Relaxed structures: amorphous B39Y30Si26P5 oxide

A learned potential made each cell by melting and quenching, and DFT then relaxed it at 0 K.

A cell of the glass, with its volume free (B15O64P2Si10Y11), relaxed in r2SCAN+rVV10:
102
Lattice="10.6656 0 0 0 10.6656 0 0 0 10.6656" pbc="T T T"
Y 2.334 2.202 0.019
O 4.571 2.098 0.106
O 9.848 4.728 0.147
Si 5.479 6.053 0.158
Si 2.745 6.647 0.556
O 10.342 0.223 0.747
O 4.28 6.99 0.8
O 1.569 7.689 1.042
O 2.436 5.156 1.059
O 2.539 0.356 1.249
B 5.262 1.686 1.205
O 6.596 1.891 1.267
O 5.586 4.867 1.276
O 7.967 9.195 1.355
Si 9.556 4.891 1.709
B 3.629 0.026 1.944
O 8.732 6.283 1.912
Y 8.473 0.786 1.999
O 1.727 2.936 1.99
Y 0.945 9.599 2.112
O 4.692 0.873 2.196
O 8.947 3.444 2.205
Si 1.749 4.461 2.41
B 7.087 9.11 2.411
O 3.676 9.443 2.532
O 0.243 5.144 2.552
O 6.419 7.945 2.761
Si 5.606 4.565 2.862
O 10.144 7.998 2.899
B 9.21 7.043 2.979
B 7.927 3.335 3.146
O 6.957 10.247 3.13
O 7.158 4.442 3.322
O 10.388 0.313 3.409
O 4.759 3.362 3.486
O 5.105 5.867 3.748
O 7.756 2.174 3.796
O 2.338 5.091 3.78
Si 5.772 7.319 4.107
O 1.956 8.661 4.127
Si 3.468 9.207 4.151
Y 5.875 1.072 4.34
O 8.994 6.509 4.264
Y 0.679 6.889 4.629
P 0.021 0.934 4.8
O 10.304 2.394 4.761
O 4.497 8.084 4.759
O 3.958 10.582 4.848
B 7.964 6.207 5.188
O 6.91 7.128 5.223
O 1.427 0.679 5.273
Y 3.712 4.414 5.301
O 9.674 0.2 5.782
O 6.778 10.419 5.841
O 5.075 2.461 6.016
O 7.997 5.143 5.961
O 0.16 5.053 6.096
O 10.405 8.225 6.074
Y 9.161 3.4 6.315
O 2.142 6.263 6.475
Y 3.227 0.884 6.676
O 2.562 3.08 6.674
Si 9.824 9.529 6.745
B 7.049 9.58 6.792
B 0.931 5.752 6.944
B 5.91 2.806 7.042
O 4.68 5.53 7.059
O 7.196 2.47 7.236
O 0.337 2.359 7.423
O 2.489 9.34 7.386
O 8.295 9.257 7.373
B 1.547 3.048 7.537
O 5.967 8.95 7.56
Y 3.592 7.45 7.824
O 10.649 10.026 8.069
O 4.994 0.55 8.208
O 5.31 3.508 8.162
B 4.969 4.848 8.198
O 0.525 6.154 8.192
Si 1.557 10.049 8.538
O 9.558 3.694 8.575
O 2.217 0.847 8.721
B 0.083 2.902 8.792
O 1.456 3.602 8.824
P 5.417 9.855 8.767
O 8.908 6.244 8.966
B 10.25 6.648 8.969
O 4.771 5.516 9.405
O 4.36 8.971 9.356
Y 6.641 2.086 9.611
Si 8.764 4.7 9.589
O 2.305 7.017 9.667
O 6.613 10.141 9.684
O 0.126 2.012 9.91
O 7.325 4.17 9.89
O 10.52 7.618 9.91
Y 8.103 8.418 10.015
O 1.531 9.309 9.977
B 1.255 7.973 10.23
O 8.572 1.256 10.316
B 9.901 1.116 10.47
O 6.709 6.974 10.457

A cell of the glass, with its volume free (B15O64P2Si10Y11), relaxed in r2SCAN+rVV10:
102
Lattice="10.6869 0 0 0 10.6869 0 0 0 10.6869" pbc="T T T"
B 9.931 3.199 0.099
Y 9.82 8.001 0.104
O 6.823 10.589 0.196
O 2.433 3.264 0.421
O 8.884 2.45 0.741
P 1.565 4.475 0.806
O 0.567 1.01 1.163
O 0.149 3.855 1.168
P 6.544 4.647 1.222
O 6.204 6.121 1.187
Si 3.5 8.66 1.394
O 9.246 6.423 1.471
B 8.331 1.678 1.683
O 5.065 8.676 1.718
O 5.23 3.902 1.826
O 8.11 8.441 1.756
O 0.08 9.2 1.846
O 6.929 1.785 1.99
O 2.877 9.979 2.139
Si 10.498 0.056 2.213
O 8.897 0.543 2.221
O 7.658 4.339 2.204
O 2.146 4.998 2.154
B 8.433 7.218 2.236
O 2.99 7.291 2.192
B 1.937 6.386 2.431
Y 6.83 9.958 2.4
O 4.737 0.699 2.742
O 0.779 6.754 2.923
Y 5.626 6.962 3.099
B 3.608 10.642 3.146
B 4.98 4.105 3.219
Y 9.619 5.02 3.159
Si 5.93 1.684 3.373
O 8.024 6.761 3.469
O 0.374 0.301 3.684
O 4.596 5.239 3.75
Y 1.2 8.847 3.903
O 5.287 2.996 3.998
O 9.574 2.968 4.246
O 6.827 0.782 4.317
O 6.386 8.744 4.292
O 3.196 10.394 4.379
O 4.34 7.872 4.913
O 9.895 8.532 4.881
O 8.109 4.699 4.961
B 8.591 3.461 5.077
O 2.173 6.99 5.207
B 5.369 8.814 5.21
O 10.443 5.832 5.277
Y 0.01 1.509 5.579
Y 8.507 6.804 5.708
B 3.498 7.087 5.72
O 1.719 4.335 5.815
O 2.211 2.024 5.856
Si 1.191 5.847 5.972
O 8.197 2.63 6.145
B 2.616 3.313 6.07
O 1.013 9.978 6.109
O 5.268 9.723 6.185
Si 10.213 9.32 6.275
O 9.204 10.575 6.439
Y 3.333 0.169 6.538
O 3.855 3.695 6.471
Y 7.034 0.468 6.557
O 5.096 1.671 6.74
B 5.013 3.042 6.763
O 3.841 6.501 6.823
O 6.081 3.853 7.125
O 7.066 7.494 7.101
O 10.023 8.063 7.33
O 10.562 2.449 7.545
Si 7.582 3.379 7.518
O 1.132 6.377 7.538
O 8.474 4.728 7.864
O 2.905 9.418 8.117
B 0.131 7.204 8.191
O 6.863 9.822 8.401
O 7.455 2.063 8.454
Si 6.55 8.072 8.486
B 0.669 2.522 8.565
O 1.992 2.845 8.57
B 9.321 5.076 8.92
Y 3.369 6.517 8.876
O 9.879 6.351 8.988
O 5.16 7.649 9.079
O 0.842 8.107 9.221
O 3.916 4.533 9.322
Si 1.974 9.319 9.376
Si 3.229 3.145 9.619
O 4.179 1.869 9.71
O 1.306 0.066 9.76
O 7.669 8.094 9.768
Si 7.743 9.778 9.83
O 0.145 2.168 9.925
O 9.541 4.158 9.873
O 9.289 10.059 10.049
Y 6.211 1.96 10.242
B 0.652 0.983 10.517
O 6.706 4.04 10.538
O 1.535 5.591 10.502
O 2.866 8.625 10.599

A cell of the glass, with its volume free (B14O62P2Si9Y12), relaxed in r2SCAN+rVV10:
99
Lattice="10.8734 0 0 0 10.8734 0 0 0 10.8734" pbc="T T T"
Si 6.083 8.161 0.213
O 9.989 4.466 0.38
O 4.461 8.408 0.413
O 7.442 0.99 0.528
O 7.724 5.122 0.456
O 10.262 7.492 0.465
O 1.227 1.054 0.553
O 2.284 7.432 0.641
O 9.786 1.126 0.679
B 8.752 4.153 0.715
O 0.09 9.793 0.692
O 2.789 4.08 0.845
O 8.603 9.46 0.848
B 6.117 0.661 0.882
Y 0.737 3.289 0.878
B 3.569 7.412 0.886
B 0.063 0.326 1.182
P 9.906 8.722 1.224
B 8.534 1.593 1.322
O 8.319 3.024 1.341
O 5.186 4.084 1.633
O 4.209 6.344 1.551
O 6.716 7.893 1.675
Si 3.725 4.798 1.983
O 5.872 10.834 1.989
Y 6.533 5.82 2.399
O 0.202 0.308 2.571
O 9.776 8.577 2.746
O 8.42 1.151 2.768
Y 7.498 9.759 2.872
O 0.83 2.903 3.014
O 2.653 1.067 3.31
O 8.439 5.41 3.299
Si 1.059 1.348 3.432
O 3.308 4.781 3.513
B 8.181 2.195 3.654
B 3.762 0.646 3.963
O 9.122 3.149 3.974
B 9.173 4.541 4.024
O 3.433 7.896 3.96
O 4.076 10.188 4.005
B 3.205 9.174 4.229
O 7.009 2.256 4.33
O 7.543 8.086 4.35
O 5.837 6.414 4.456
O 4.551 1.535 4.628
Y 9.684 7.256 4.6
O 10.15 5.061 4.828
O 0.527 1.244 4.948
B 6.432 7.546 4.944
O 0.907 7.249 4.957
O 2 9.452 4.982
Y 3.757 6.093 5.175
Si 6.018 1.407 5.298
O 6.596 10.709 5.276
B 1.809 8.087 5.387
Y 0.479 3.395 5.53
O 5.873 8.214 6.026
O 9.92 9.227 6.093
O 2.734 7.701 6.411
O 7.629 5.167 6.462
O 1.911 4.727 6.574
Si 6.27 9.709 6.587
Y 0.661 10.695 6.593
O 6.101 2.043 6.754
O 8.781 7.169 6.904
O 9.783 2.979 7.084
O 1.721 1.862 7.179
B 8.137 6.019 7.336
O 4.035 5.585 7.421
Si 9.091 8.724 7.388
O 7.674 9.596 7.473
O 5.131 10.341 7.48
Y 7.438 3.367 7.641
B 2.66 8.358 7.641
O 1.505 9.101 7.793
P 2.643 5.204 7.856
O 10.3 0.556 8.315
Si 10.001 2.141 8.462
Si 1.928 2.489 8.607
O 2.886 3.826 8.735
O 8.128 5.717 8.717
O 1.789 6.091 8.716
O 3.509 8.242 8.656
O 9.7 8.847 8.864
O 8.55 2.168 9.179
O 0.452 2.807 9.288
O 6.154 4.178 9.42
Y 4.431 10.026 9.476
O 2.754 1.592 9.729
Y 8.53 10.635 9.774
Si 7.028 5.471 9.893
Y 1.107 8.128 9.884
O 6.171 6.782 10.205
O 6.504 9.418 10.161
O 2.319 10.177 10.199
B 2.072 0.554 10.491
Y 4.563 3.136 10.568
O 5.144 1.065 10.835

A cell of the glass, with its volume free (B15O64P2Si10Y11), relaxed in r2SCAN+rVV10:
102
Lattice="10.6968 0 0 0 10.6968 0 0 0 10.6968" pbc="T T T"
B 7.981 7.69 0.135
O 8.955 3.774 0.214
O 1.05 10.009 0.191
O 6.592 7.546 0.29
B 3.716 5.308 0.413
O 4.719 6.253 0.438
O 8.451 8.954 0.487
O 0.346 2.361 0.69
B 6.009 6.394 0.734
Si 6.297 2.209 0.985
O 0.104 5.147 1.01
Y 5.03 9.525 0.989
O 5.805 0.718 1.078
O 5.047 3.239 1.061
Si 10.226 3.63 1.233
O 0.246 7.771 1.448
O 3.172 4.824 1.544
O 6.759 5.499 1.488
B 8.129 9.4 1.824
O 7.34 2.516 2.222
Si 10.607 6.369 2.156
Si 4.056 3.66 2.305
O 2.753 0.098 2.38
O 6.898 9.227 2.358
Y 0.719 9.815 2.431
O 3.006 2.466 2.548
O 8.904 6.428 2.454
O 9.16 9.943 2.484
O 10.071 3.459 2.806
P 7.533 5.844 2.815
O 4.286 8.306 2.797
B 2.773 1.231 3.081
O 10.622 1.176 3.252
B 7.731 3.126 3.364
O 7.749 4.517 3.529
O 0.605 5.964 3.503
B 10.556 2.451 3.625
O 4.905 4.115 3.56
O 6.718 6.735 3.669
O 1.88 8.535 3.846
P 3.351 8.205 4.02
Y 8.772 0.345 4.388
O 8.247 2.477 4.423
O 2.417 1.255 4.464
Y 6.156 8.74 4.537
O 3.411 6.747 4.553
O 6.487 0.319 4.717
O 0.255 2.836 4.914
O 3.925 9.211 5.039
O 10.571 9.698 4.978
O 2.522 4.017 5.154
B 9.68 8.692 5.245
O 8.345 8.938 5.189
Si 1.854 2.578 5.346
Y 4.7 5.058 5.449
Y 1.441 6.05 5.473
O 10.134 7.416 5.577
B 6.298 0.49 6.043
O 6.654 3.95 6.189
O 5.636 7.054 6.195
Y 1.809 10.171 6.181
Y 8.746 3.292 6.456
B 5.856 2.934 6.617
O 7.828 6.32 6.563
O 9.199 1.077 6.659
O 6.384 1.661 6.74
O 10.133 5.11 6.729
O 6.16 9.987 6.744
O 1.861 1.818 6.782
Si 9.395 6.571 6.77
O 2.105 8.042 6.844
O 4.566 3.266 6.862
B 6.734 7.08 6.962
O 2.55 5.28 7.42
B 3.067 8.361 7.771
O 3.405 9.71 7.85
Si 9.483 0.241 8.021
O 0.055 9.93 7.955
O 6.884 7.893 8.072
O 9.762 7.212 8.161
Si 6.659 9.493 8.22
Y 3.063 2.827 8.374
O 8.123 10.147 8.527
O 4.249 1.119 8.667
O 8.406 3.732 8.655
O 3.56 7.443 8.675
Si 2.608 6.109 8.792
B 4.158 10.491 8.944
O 0.75 3.422 9.031
O 9.811 1.281 9.27
Y 10.104 5.231 9.292
O 5.486 9.79 9.304
O 1.222 6.586 9.487
O 1.822 1.18 9.662
Si 0.436 2.043 9.793
O 3.276 4.976 9.84
B 8.092 3.28 9.893
Y 10.564 8.398 9.854
O 3.345 10.143 10.224
O 7.033 2.533 10.253
B 2.085 10.666 10.309
O 8.827 6.777 10.397

A cell of the glass, with its volume free (B15O63PSi10Y12), relaxed in r2SCAN+rVV10:
101
Lattice="10.7094 0 0 0 10.7094 0 0 0 10.7094" pbc="T T T"
O 8.475 8.941 0.11
O 2.163 3.91 0.279
Si 1.56 2.376 0.371
O 10.651 2.527 0.445
Si 9.552 10.057 0.532
O 4.203 2.242 0.698
B 8.556 4.225 0.703
O 4.261 8.267 0.814
O 9.584 5.081 0.883
O 8.814 0.676 1.061
O 4.444 5.178 1.177
Y 6.424 9.111 1.24
O 0.227 7.161 1.424
O 8.367 3.152 1.529
O 1.801 1.352 1.587
Si 9.538 2.054 1.571
O 10.641 9.744 1.748
O 6.618 6.805 1.808
B 3.533 7.94 1.89
Si 4.644 1.544 2.039
O 4.91 10.641 2.041
Si 0.792 8.435 2.169
Si 5.254 6.065 2.252
O 2.395 8.65 2.251
Y 8.971 6.563 2.566
O 5.9 2.251 2.787
O 4.041 7.089 2.819
O 8.295 9.006 2.845
B 2.141 1.025 2.872
O 10.087 1.82 3.06
O 3.418 1.542 3.275
O 5.485 5.09 3.515
O 1.569 0.127 3.672
O 9.643 5.061 3.688
O 0.197 8.218 3.694
O 5.928 8.85 3.805
B 6.419 1.677 3.921
Y 4.121 9.921 4.013
Y 10.007 10.527 4.078
Si 7.468 8.775 4.24
O 7.662 1.894 4.364
O 5.587 0.862 4.724
Y 9.381 3.339 4.728
O 7.924 7.261 4.701
Si 4.707 5.025 4.912
B 0.703 7.79 4.937
O 3.297 4.259 5.023
O 1.344 6.685 5.206
O 8.071 9.843 5.284
O 0.913 2.749 5.62
O 5.605 3.777 5.665
O 4.737 6.414 5.669
Y 3.879 2.127 5.788
O 7.481 5.248 5.776
O 0.358 8.812 5.837
O 9.897 1.148 5.893
O 3.21 10.703 5.91
B 7.74 6.679 6.013
Y 1.547 4.821 6.311
B 0.298 1.783 6.376
Y 7.265 0.851 6.47
O 10.051 4.694 6.462
P 6.814 4.15 6.606
O 4.622 8.613 6.649
O 7.796 3.037 6.771
B 5.176 7.223 6.771
O 6.664 7.326 6.807
O 8.949 6.815 6.894
B 9.957 5.87 7.129
B 0.811 8.802 7.131
Si 3.477 9.678 7.105
O 5.355 1.649 7.299
O 2.162 8.683 7.373
O 0.712 1.478 7.68
O 2.728 2.803 7.688
O 6.215 4.613 7.893
O 0.335 6.114 7.97
O 4.632 6.584 8.038
O 10.616 9.031 8.119
B 1.79 2.028 8.301
O 7.338 10.279 8.266
Y 7.879 8.117 8.571
O 3.707 10.299 8.572
B 5.377 5.519 8.741
Y 4.518 1.744 9.279
B 6.423 10.199 9.304
O 4.46 4.536 9.408
B 0.434 9.321 9.402
O 6.391 6.237 9.526
Y 3.593 8.131 9.485
O 8.74 6.364 9.597
O 5.994 8.891 9.613
O 2.022 1.71 9.653
B 7.602 5.662 9.872
O 1.321 8.499 9.976
O 10.517 10.387 9.986
O 6.072 0.486 10.132
Y 0.304 6.145 10.223
O 2.622 6.233 10.227
O 7.582 4.431 10.465
Si 3.456 4.91 10.65

A cell of the glass, with its volume free (B15O64P2Si10Y11), relaxed in r2SCAN+rVV10:
102
Lattice="10.6727 0 0 0 10.6727 0 0 0 10.6727" pbc="T T T"
Si 9.291 9.215 0.011
O 9.789 0.019 0.216
O 0.536 3.062 0.183
O 2.849 3.689 0.177
O 4.55 6.285 0.298
O 10.562 8.167 0.271
Si 9.77 3.809 0.397
O 7.965 6.48 0.587
O 4.184 0.053 0.78
O 4.938 8.467 0.871
O 8.948 2.552 1.002
Y 1.617 5.253 1.099
O 6.277 3.074 1.171
B 0.923 8.216 1.169
O 1.981 7.399 1.259
O 8.191 8.838 1.295
B 4.951 9.769 1.336
Y 0.294 1.154 1.524
O 10.056 4.926 1.492
P 8.093 7.359 1.801
Si 7.572 2.561 1.93
O 0.816 9.26 2.157
O 7.576 0.98 2.356
O 3.891 4.84 2.402
O 5.636 9.959 2.491
Y 4.346 6.999 2.565
O 6.814 7.11 2.69
O 9.285 7.172 2.735
O 2.188 0.448 2.933
O 3.61 2.269 2.965
O 7.983 3.441 3.218
O 0.467 2.765 3.265
Si 1.972 9.526 3.333
Si 6.85 10.614 3.339
O 1.26 5.477 3.398
O 3.374 8.774 3.385
B 3.168 1.167 3.59
Si 3.997 3.721 3.561
Y 9.732 5.04 3.742
O 10.075 0.655 3.888
B 6.745 6.402 4.058
O 7.724 9.554 4.136
B 2.22 5.418 4.333
Y 9.777 8.878 4.284
O 6.163 0.951 4.492
P 10.598 1.983 4.462
O 5.292 3.689 4.506
O 7.761 5.727 4.537
O 5.469 6.544 4.483
O 2.833 4.166 4.685
O 1.275 9.274 4.744
O 3.609 0.672 4.791
O 2.877 6.459 4.906
Y 7.262 2.92 5.239
O 9.618 2.91 5.201
O 10.321 6.754 5.276
O 1.085 1.645 5.494
Si 5.013 0.548 5.604
Y 3.28 8.403 5.812
O 5.19 9.728 6.147
Y 4.487 5.126 6.173
B 10.001 7.344 6.442
O 9.319 8.543 6.422
O 8.104 1.018 6.494
B 0.945 0.905 6.687
O 5.2 1.661 6.782
O 6.601 4.282 6.86
O 10.369 0.717 7.193
B 9.171 1.401 7.224
O 4.507 7.061 7.189
O 2.037 0.398 7.306
Y 7.482 9.568 7.258
O 1.988 5.105 7.442
O 2.011 8.699 7.479
O 10.222 4.312 7.625
O 6.836 7.47 7.58
O 10.301 6.793 7.706
B 5.526 7.409 8
B 2.221 9.873 8.045
O 9.01 2.362 8.206
B 2.639 4.062 8.186
O 3.983 4.146 8.196
B 6.511 4.135 8.202
Si 0.576 5.506 8.177
Si 5.638 1.479 8.384
B 9.475 3.582 8.467
O 6.453 0.163 8.651
O 6.346 2.89 8.814
O 1.855 3.097 8.782
O 6.513 5.176 9.081
Y 8.264 6.574 9.078
O 4.316 1.57 9.345
O 5.304 7.883 9.29
O 8.561 8.761 9.322
O 2.839 9.969 9.287
O 9.064 4.239 9.657
O 0.744 5.618 9.746
Si 3.361 0.547 10.148
B 1.913 2.851 10.196
Y 4.974 4.092 10.486
B 4.883 7.507 10.502
O 2.071 1.405 10.635
